Relaxed point defects in GaVO4 (Cmcm)

Each is one defect in a periodic cell, named by the atoms that it adds and removes. Nearby atoms may have rearranged, and its site needn't be the most stable one. Unless it was free, the lattice is the bulk crystal's, which may come from another functional.

One O vacancy (Ga16O63V16), relaxed in r2SCAN:
95
Lattice="-11.1522 0 0 5.5761 -8.1942 6.0164 0 16.3884 0" pbc="T T T"
Ga 0 0.208 0.058
O -5.576 1.939 0.17
O -8.373 6.028 0.16
O -2.78 6.028 0.16
O -5.576 10.131 0.157
O 0 10.131 0.161
O -8.364 14.237 0.168
O -2.788 14.237 0.168
V 0 2.854 1.443
V -8.354 -1.183 1.506
V -2.798 -1.183 1.506
O -6.874 -0.178 1.493
O -4.278 -0.178 1.493
O -1.327 -0.185 1.546
O 1.327 -0.185 1.546
V -5.576 2.925 1.493
O -9.687 3.848 1.459
O -1.465 3.848 1.459
O -7.069 3.914 1.488
O -4.083 3.914 1.488
V -8.366 7.014 1.486
V -2.786 7.014 1.486
O -6.884 8.013 1.494
O -4.268 8.013 1.494
O -1.305 8.012 1.489
O 1.305 8.012 1.489
V -5.576 11.122 1.477
V 0 11.115 1.486
O -9.672 12.114 1.486
O -7.062 12.113 1.477
O -4.091 12.113 1.477
O -1.48 12.114 1.486
O -8.352 -2.174 2.83
O -2.801 -2.174 2.83
O -5.576 1.946 2.819
O 0 1.895 2.756
O -8.378 6.022 2.805
O -2.774 6.022 2.805
O -5.576 10.145 2.807
O 0 10.13 2.812
Ga 0 -0.064 3.019
Ga -5.576 -0.006 2.993
Ga -8.359 4.077 2.995
Ga -2.793 4.077 2.995
Ga -5.576 8.199 3.007
Ga 0 8.18 2.997
Ga -8.361 12.276 2.985
Ga -2.791 12.276 2.985
O -5.576 -1.958 3.168
O 0 -1.998 3.174
O -2.789 2.135 3.176
O 2.789 2.135 3.176
O 0 6.23 3.16
O -5.576 6.268 3.174
O -2.776 10.337 3.161
O 2.776 10.337 3.161
O -4.105 -3.952 4.498
O -1.487 -3.954 4.503
O 1.487 -3.954 4.503
O 4.105 -3.952 4.498
V 0 -2.965 4.51
V -5.576 -2.939 4.494
O -6.881 0.159 4.498
O -4.272 0.159 4.498
O -1.301 0.151 4.511
O 1.301 0.151 4.511
V -2.786 1.151 4.502
V 2.786 1.151 4.502
O -1.487 4.246 4.486
O 1.487 4.246 4.486
O -4.097 4.289 4.509
O 4.097 4.289 4.509
V 0 5.239 4.48
V -5.576 5.314 4.527
O -1.3 8.345 4.502
O 1.3 8.345 4.502
O -6.872 8.42 4.508
O -4.28 8.42 4.508
V -2.776 9.355 4.489
V 2.776 9.355 4.489
O -2.833 -6.054 5.825
O 2.833 -6.054 5.825
O -5.576 -1.958 5.822
O 0 -1.972 5.827
O -2.793 2.139 5.821
O 2.793 2.139 5.821
O 0 6.218 5.809
O -5.576 6.343 5.806
Ga -2.785 -4.111 5.993
Ga 2.785 -4.111 5.993
Ga -5.576 -0.009 6.002
Ga 0 -0.015 6.015
Ga -2.797 4.099 5.993
Ga 2.797 4.099 5.993
Ga 0 8.17 6.005
